Relaxed structures from a DFT study of S substituting for Si at the metastable form of the coincidence interface of Si-terminated NiSi2(111) with N-terminated TiN(111)

They can include metastable forms and reference structures, such as a clean host or a free molecule. Learned potentials proposed many of the starting structures, and made any amorphous part.

A slab (N48Ni36SSi71Ti36), relaxed in r2SCAN with the first 45 atoms held:
192
Lattice="9.52 3.2978 0 -7.616 6.5957 0 0 0 37.06" pbc="T T F"
Ti 0.23 1.734 12.432
Ti 2.212 3.739 12.417
Ti -0.53 4.455 12.404
Ti -3.425 4.989 12.533
Ti -6.394 5.539 12.548
Ti -2.58 2.3 12.554
Ti 7.956 2.834 12.62
Ti 5.018 3.283 12.619
Ti 4.136 5.991 12.556
Ti 1.374 6.605 12.563
Ti -1.523 7.114 12.591
Ti -4.482 7.619 12.559
N 1.815 2.122 13.595
N -0.968 2.896 13.588
N 1.079 4.915 13.586
N 6.617 3.94 13.657
N -1.768 5.422 13.721
N 0.097 7.712 13.653
N -2.883 8.163 13.653
N 0.018 0.171 13.757
N -3.869 3.402 13.806
N 3.673 4.339 13.753
N -4.79 5.954 13.805
N 2.978 7.175 13.816
Si -5.063 4.414 14.689
Si 0.92 1.249 14.901
Si -1.271 4.122 14.89
Si 2.285 4.577 14.89
Si 6.45 4.294 15.331
Si 0.495 7.688 15.328
Si -3.096 7.839 15.33
Ni -3.22 3.271 15.869
Ni -4.995 6.576 15.873
Ni 2.54 6.683 15.871
Ni 0.652 3.313 16.087
Ni 8.339 3.252 16.106
Ni 4.474 3.402 16.109
Ni -1.339 6.583 16.13
Si -1.232 2.18 16.622
Si 2.574 2.246 16.631
Si 0.606 5.511 16.635
Si 6.363 2.216 16.683
Si -3.17 5.428 16.709
Si 4.391 5.565 16.71
Si 2.633 8.836 16.715
N 0.004 0.007 6.516
N 4.776 1.659 6.526
N 1.918 2.204 6.501
N -0.951 2.757 6.5
N -3.806 3.308 6.519
N 6.666 3.854 6.528
N 3.822 4.407 6.516
N 0.964 4.966 6.5
N -1.897 5.514 6.512
N -4.75 6.053 6.518
N 2.866 7.162 6.52
N 0.007 7.716 6.527
Ti 1.592 0.561 7.322
Ti -1.262 1.108 7.331
Ti 3.501 2.761 7.33
Ti 0.643 3.31 7.298
Ti -2.212 3.861 7.318
Ti -5.069 4.409 7.335
Ti 5.408 4.957 7.342
Ti 2.549 5.506 7.322
Ti -0.311 6.06 7.326
Ti -3.167 6.612 7.337
Ti 1.593 8.253 7.342
Ti 6.355 2.21 7.362
N 0.315 1.655 8.839
N 2.24 3.852 8.838
N -0.625 4.42 8.835
N -2.549 2.211 8.867
N 7.932 2.769 8.886
N 5.084 3.298 8.885
N -3.481 4.961 8.879
N -6.343 5.509 8.883
N 4.133 6.053 8.883
N 1.288 6.622 8.866
N -1.567 7.162 8.881
N -4.426 7.69 8.865
Ti 0.003 0.01 10.014
Ti 1.913 2.192 9.978
Ti -0.959 2.765 9.973
Ti -3.813 3.313 10.035
Ti 3.82 4.407 10.013
Ti 0.976 4.97 9.973
Ti -1.896 5.514 9.998
Ti -4.752 6.046 10.036
Ti 2.873 7.166 10.043
Ti 6.653 3.864 10.066
Ti 0.024 7.722 10.061
Ti -2.845 8.24 10.06
N 1.581 0.55 11.249
N 0.642 3.308 11.178
N -2.216 3.877 11.238
N 2.562 5.499 11.249
N 6.355 2.213 11.346
N 3.509 2.708 11.268
N -5.07 4.408 11.297
N 8.212 4.427 11.269
N 5.385 4.946 11.3
N -0.27 6.092 11.258
N -3.146 6.6 11.29
N 1.592 8.277 11.3
Si -3.193 3.295 18.179
Si -5.031 6.575 18.181
Si 2.563 6.649 18.18
Si 0.654 3.309 18.3
Si 8.321 3.318 18.314
Si 4.426 3.358 18.316
Si -1.275 6.562 18.33
Ni -1.287 2.225 19.036
Ni 2.565 2.16 19.026
Ni 6.359 2.219 19.014
Ni 0.686 5.539 19.029
Ni -3.177 5.462 19.079
Ni 4.431 5.55 19.083
Ni 2.594 8.811 19.087
Si 0.644 1.121 19.804
Si -1.235 4.414 19.793
Si 2.549 4.387 19.783
Si 6.344 4.423 19.796
Si -3.152 7.681 19.798
Si 0.66 7.722 19.797
Si -5.064 4.414 19.858
Si -1.258 2.217 21.37
Si 2.564 2.18 21.357
Si 6.355 2.218 21.356
Si -3.168 5.488 21.383
Si 0.665 5.519 21.355
Si 4.451 5.526 21.387
Si 2.562 8.805 21.393
Ni -1.23 4.426 22.123
Ni 2.553 4.374 22.105
Ni 6.356 4.418 22.129
Ni -3.146 7.687 22.128
Ni 0.63 7.717 22.13
Ni 0.649 1.113 22.153
Ni -5.071 4.417 22.193
Si -3.143 3.325 22.903
Si 0.645 3.309 22.934
Si 4.464 3.29 22.898
Si 8.256 3.313 22.915
Si -5.052 6.618 22.95
Si -1.254 6.607 22.949
Si 2.532 6.587 22.874
Si 0.661 1.108 24.516
Si -5.071 4.422 24.503
Si -1.24 4.424 24.49
Si 2.547 4.367 24.457
Si 6.381 4.415 24.477
Si -3.146 7.699 24.486
Si 0.625 7.702 24.478
Ni 2.51 6.563 25.141
Ni -3.139 3.339 25.189
Ni 4.481 3.295 25.192
Ni 8.265 3.304 25.225
Ni 0.645 3.301 25.255
Ni -5.034 6.619 25.275
Ni -1.26 6.607 25.278
Si 4.454 5.52 25.905
Si 2.557 8.769 25.933
Si -1.272 2.204 26.03
Si 2.569 2.22 26.061
Si 6.382 2.218 26.082
Si -3.161 5.518 26.148
Si 0.634 5.488 26.087
Si 2.482 6.564 27.525
Si 4.5 3.349 27.567
Si -3.191 3.369 27.573
Si 0.633 3.234 27.688
Si 8.353 3.291 27.695
Si -1.263 6.627 27.688
Si -5.091 6.714 27.794
Ni 4.417 5.591 28.091
Ni 2.62 8.691 28.127
Ni -1.432 2.195 28.246
Ni 2.655 2.334 28.304
Ni 6.399 2.236 28.363
Ni 0.631 5.497 28.377
Ni -3.146 5.489 28.47
Ni 0.57 1.078 29.091
Si 6.19 4.439 29.121
Si -3.15 7.755 29.102
Si -1.181 4.325 29.19
Si 2.616 4.494 29.178
Si 0.714 7.719 29.198
Si 4.458 7.664 29.332
S -0.753 2.434 30.382
Si 2.493 8.989 30.385
Si 4.432 5.479 30.5
